Relaxed structures from a DFT study of gaseous Ir(O)H2; name: dihydridooxoiridium

They can include metastable forms and fragments. An ion may have rearranged or come apart. Learned potentials proposed many of the starting structures.

The neutral form of Ir(O)H2 (2 H, 1 Ir and 1 O atoms, doublet), relaxed in ωB97X-D3(BJ):
4
pbc="F F F"
Ir -0.124 -0.306 -0.151
O -0.372 0.859 -1.337
H -0.881 -0.045 1.205
H 1.377 -0.507 0.283

The cation of Ir(O)H2 (2 H, 1 Ir and 1 O atoms, charge +1, triplet), relaxed in ωB97X-D3(BJ):
4
pbc="F F F"
Ir -0.252 -0.567 -0.243
O -0.254 0.864 -1.144
H -0.675 0.098 1.083
H 1.181 -0.395 0.304

The anion of Ir(O)H2 (2 H, 1 Ir and 1 O atoms, charge -1, singlet), relaxed in ωB97X-D3(BJ):
4
pbc="F F F"
Ir -0.156 -0.275 -0.238
O -0.411 0.919 -1.467
H -0.689 -0.115 1.253
H 1.255 -0.528 0.452
